Relaxed crystal structures

Nd2SbO2 (I4/mmm), relaxed in r2SCAN:
{"group": "I4/mmm", "cell": {"a": 3.982, "c": 13.788}, "sites": [["Nd", "4e", 0, 0, 0.3367], ["Sb", "2a", 0, 0, 0], ["O", "4d", 0, 0.5, 0.25]]}

NdOs2Si2 (I4/mmm), relaxed in r2SCAN:
{"group": "I4/mmm", "cell": {"a": 4.199, "c": 9.853}, "sites": [["Nd", "2a", 0, 0, 0], ["Os", "4d", 0, 0.5, 0.25], ["Si", "4e", 0, 0, 0.3661]]}

NdZn2Si2 (I4/mmm), relaxed in r2SCAN:
{"group": "I4/mmm", "cell": {"a": 4.122, "c": 10.642}, "sites": [["Nd", "2a", 0, 0, 0], ["Zn", "4d", 0, 0.5, 0.25], ["Si", "4e", 0, 0, 0.3871]]}

NdGa2Al2 (I4/mmm), relaxed in r2SCAN:
{"group": "I4/mmm", "cell": {"a": 4.189, "c": 11.163}, "sites": [["Nd", "2a", 0, 0, 0], ["Al", "4d", 0, 0.5, 0.25], ["Ga", "4e", 0, 0, 0.3886]]}

NdRe2Si2 (I4/mmm), relaxed in r2SCAN:
{"group": "I4/mmm", "cell": {"a": 4.091, "c": 10.572}, "sites": [["Nd", "2a", 0, 0, 0], ["Re", "4d", 0, 0.5, 0.25], ["Si", "4e", 0, 0, 0.3775]]}

NdIr2Ge2 (I4/mmm), relaxed in r2SCAN:
{"group": "I4/mmm", "cell": {"a": 4.172, "c": 10.438}, "sites": [["Nd", "2a", 0, 0, 0], ["Ir", "4d", 0, 0.5, 0.25], ["Ge", "4e", 0, 0, 0.3761]]}

NdZn2Al2 (I4/mmm), relaxed in r2SCAN:
{"group": "I4/mmm", "cell": {"a": 4.179, "c": 10.868}, "sites": [["Nd", "2a", 0, 0, 0], ["Al", "4d", 0, 0.5, 0.25], ["Zn", "4e", 0, 0, 0.3884]]}

NdZn2Ga2 (I4/mmm), relaxed in r2SCAN:
{"group": "I4/mmm", "cell": {"a": 4.204, "c": 10.622}, "sites": [["Nd", "2a", 0, 0, 0], ["Ga", "4d", 0, 0.5, 0.25], ["Zn", "4e", 0, 0, 0.3866]]}

NdTc2Si2 (I4/mmm), relaxed in r2SCAN:
{"group": "I4/mmm", "cell": {"a": 4.149, "c": 10.345}, "sites": [["Nd", "2a", 0, 0, 0], ["Tc", "4d", 0, 0.5, 0.25], ["Si", "4e", 0, 0, 0.3734]]}

NdTc2Si2 (I4/mmm), no spin, relaxed in r2SCAN:
{"group": "I4/mmm", "cell": {"a": 4.174, "c": 10.223}, "sites": [["Nd", "2a", 0, 0, 0], ["Tc", "4d", 0, 0.5, 0.25], ["Si", "4e", 0, 0, 0.3712]]}

NdCu2Ge2 (I4/mmm), relaxed in PBEsol:
{"group": "I4/mmm", "cell": {"a": 4.098, "c": 10.128}, "sites": [["Nd", "2a", 0, 0, 0], ["Cu", "4d", 0, 0.5, 0.25], ["Ge", "4e", 0, 0, 0.3767]]}
